Relaxed structures: P63/mmc Ti3Al(0001) on C2/m Pt3Si(11-1)

1 cell of Ti3Al(0001) on 1 of Pt3Si(11-1), with [2-1-10] along [1-10]; the film is strained by −2.0% and −4.5% in the plane and +1.8% along its normal. The learned potential PET-MAD placed the film on the substrate, for up to three pairs of terminations. DFT then relaxed up to 6 Å on each side of the interface, with the rest of the substrate held and the rest of the film rigid, and the same atoms of each slab alone.

The interface (5 Al, 18 Pt, 6 Si and 15 Ti atoms), relaxed in r2SCAN+rVV10:
44
Lattice="5.4894 0 0 2.6844 4.8663 0 0 0 36" pbc="T T F"
Pt 2.304 0.436 6.522
Pt 7.788 4.627 6.741
Si 6.675 2.482 6.788
Pt 4.258 2.485 6.978
Si 3.747 4.311 8.59
Pt 6.086 3.842 8.754
Pt 2.306 1.595 8.924
Pt 5.016 1.266 9.427
Pt 2.727 3.638 10.67
Pt 5.386 3.337 11.287
Si 3.914 0.581 11.364
Pt 1.542 1.043 11.478
Pt 3.599 2.229 13.107
Si 6.715 2.692 13.222
Pt 7.931 4.812 13.27
Pt 5.114 4.492 13.873
Pt 5.632 2.001 15.199
Pt 2.839 1.638 15.67
Pt 7.225 4.307 15.837
Si 4.061 3.797 15.882
Pt 0.887 0.727 17.731
Si 3.929 0.795 17.769
Pt 5.472 3.435 17.877
Pt 2.675 2.87 18.092
Ti 2.586 0.006 20.087
Al 6.687 2.378 20.101
Ti 8.047 4.78 20.099
Ti 3.994 2.394 20.18
Ti 2.566 1.586 22.404
Ti 5.365 1.559 22.4
Al 3.942 4.01 22.436
Ti 6.675 3.958 22.385
Al 6.71 2.403 24.773
Ti 3.965 2.456 24.774
Ti 5.308 4.836 24.774
Ti 8.084 4.835 24.773
Ti 2.573 1.58 27.142
Ti 5.335 1.572 27.146
Al 3.94 4.015 27.098
Ti 6.682 3.959 27.139
Ti 3.971 2.505 29.424
Ti 5.264 4.813 29.413
Ti 8.125 4.806 29.425
Al 6.716 2.406 29.523

The strained slab of P63/mmc Ti3Al(0001) alone (5 Al and 15 Ti atoms), relaxed in r2SCAN+rVV10:
20
Lattice="5.4894 0 0 2.6844 4.8663 0 0 0 23.04" pbc="T T F"
Al 6.708 2.385 6.766
Ti 3.963 2.458 6.869
Ti 5.293 4.814 6.905
Ti 8.085 4.801 6.887
Ti 2.561 1.573 9.148
Ti 5.334 1.554 9.144
Ti 6.68 3.924 9.148
Al 3.937 3.997 9.184
Ti 3.956 2.437 11.52
Al 6.701 2.384 11.518
Ti 5.299 4.817 11.519
Ti 8.075 4.816 11.518
Al 3.931 3.996 13.843
Ti 2.564 1.561 13.887
Ti 5.326 1.553 13.892
Ti 6.673 3.94 13.885
Ti 3.962 2.486 16.169
Ti 5.255 4.794 16.158
Ti 8.116 4.787 16.17
Al 6.707 2.387 16.268

The interface (5 Al, 18 Pt, 6 Si and 15 Ti atoms), relaxed in r2SCAN+rVV10:
44
Lattice="5.4894 0 0 2.6844 4.8663 0 0 0 36" pbc="T T F"
Pt 0.743 0.55 6.561
Si 3.998 1.022 6.695
Pt 5.319 3.171 6.884
Pt 2.534 2.888 7.034
Pt 2.672 0.453 8.56
Si 6.566 2.346 8.882
Pt 5.412 0.145 9.115
Pt 4.169 2.687 9.377
Pt 6.249 3.845 10.819
Pt 2.315 1.568 11.07
Si 3.87 4.335 11.068
Pt 5.026 1.307 11.639
Pt 2.685 3.602 12.925
Pt 5.385 3.356 13.448
Si 3.875 0.596 13.528
Pt 1.516 1.084 13.68
Pt 3.561 2.235 15.31
Si 6.67 2.653 15.508
Pt 7.898 4.825 15.457
Pt 5.111 4.499 15.992
Pt 5.506 1.941 17.53
Pt 2.721 1.654 17.946
Si 3.906 3.816 17.862
Pt 7.059 4.311 18.037
Ti 1.083 0.735 19.958
Al 3.838 0.718 20.113
Ti 5.299 3.12 20.051
Ti 2.534 3.154 20.181
Ti 5.152 4.7 22.323
Ti 3.86 2.215 22.392
Al 6.591 2.277 22.39
Ti 7.888 4.741 22.382
Ti 1.102 0.714 24.74
Al 3.848 0.66 24.739
Ti 2.446 3.093 24.739
Ti 5.222 3.092 24.739
Ti 3.819 2.217 27.105
Al 6.567 2.273 27.064
Ti 5.157 4.696 27.112
Ti 7.884 4.704 27.108
Ti 1.109 0.762 29.389
Ti 2.402 3.07 29.378
Ti 5.262 3.063 29.39
Al 3.853 0.663 29.488
